Relaxed point defects in ZrNb5C4 (C2/m)

Each is one defect in a periodic cell, named by the atoms that it adds and removes. Nearby atoms may have rearranged, and its site needn't be the most stable one. Unless it was free, the lattice is the bulk crystal's, which may come from another functional.

One interstitial Be atom (BeC32Nb40Zr8), relaxed in r2SCAN with the lattice free:
81
Lattice="13.8654 0 0.0602 -12.2774 -6.3352 -6.2416 -12.2774 6.3352 -6.2416" pbc="T T T"
C -22.353 -0.001 -11.945
Nb -20.173 -0.001 -11.514
C -11.091 -1.589 -10.822
C -17.99 -0.001 -10.811
C -11.091 1.586 -10.822
Nb -8.923 -1.592 -10.44
Nb -15.826 -0.001 -10.425
Nb -8.923 1.59 -10.44
Nb -4.563 -1.583 -9.284
Nb -11.503 -0.001 -9.337
Nb -4.563 1.58 -9.284
Be -9.289 -0.001 -8.816
Nb -14.119 -1.591 -8.252
Nb -14.119 1.588 -8.252
Nb -7.159 -3.171 -8.212
Nb -7.11 -0.001 -8.164
Nb -7.159 3.169 -8.212
C -11.969 -1.584 -7.874
C -11.969 1.581 -7.874
C -5.004 -3.17 -7.816
C -4.951 -0.001 -7.805
C -5.004 3.167 -7.816
Nb -9.753 -4.742 -7.191
Nb -9.75 -1.573 -7.151
Nb -9.75 1.57 -7.151
Nb -9.753 4.739 -7.191
Nb -2.832 -3.17 -7.136
Nb -2.819 -0.001 -7.128
Nb -2.832 3.167 -7.136
C -7.58 -4.754 -6.758
C -7.58 4.751 -6.758
C -0.653 -3.17 -6.736
C -7.565 -1.595 -6.725
C -0.644 -0.001 -6.732
C -7.565 1.593 -6.725
C -0.653 3.167 -6.736
Zr -5.362 -4.753 -6.194
Zr 1.567 -3.164 -6.189
Zr -5.347 -1.589 -6.18
Zr 1.569 -0.001 -6.172
Zr -5.347 1.587 -6.18
Zr 1.567 3.161 -6.189
Zr -5.362 4.751 -6.194
C -10.066 -3.165 -5.679
C -10.07 -0.001 -5.651
C -10.066 3.162 -5.679
C -3.145 -4.752 -5.642
C -3.134 -1.586 -5.634
C -3.134 1.583 -5.634
C -3.145 4.749 -5.642
Nb -7.897 -3.176 -5.254
Nb -7.897 3.173 -5.254
Nb -0.969 -4.748 -5.247
Nb -0.963 -1.587 -5.237
Nb -7.883 -0.001 -5.231
Nb -0.963 1.584 -5.237
Nb -0.969 4.745 -5.247
C -5.709 -3.171 -4.565
C 1.212 -1.585 -4.558
C -5.704 -0.001 -4.56
C 1.212 1.582 -4.558
C -5.709 3.169 -4.565
Nb -3.545 -3.173 -4.178
Nb -3.543 -0.001 -4.175
Nb -3.545 3.17 -4.178
Nb 3.373 -1.594 -4.146
Nb 3.373 1.591 -4.146
Nb 0.788 -3.152 -3.085
Nb 0.779 -0.001 -3.087
Nb 0.788 3.149 -3.085
Nb 7.713 -1.588 -3.042
Nb 7.713 1.585 -3.042
Nb -1.84 -1.586 -2.017
Nb 5.112 -0.001 -1.975
Nb -1.84 1.583 -2.017
C 0.324 -1.588 -1.635
C 7.268 -0.001 -1.58
C 0.324 1.585 -1.635
Nb 9.445 -0.001 -0.897
C 11.621 -0.001 -0.498
Zr -0.026 -0.001 -0.02
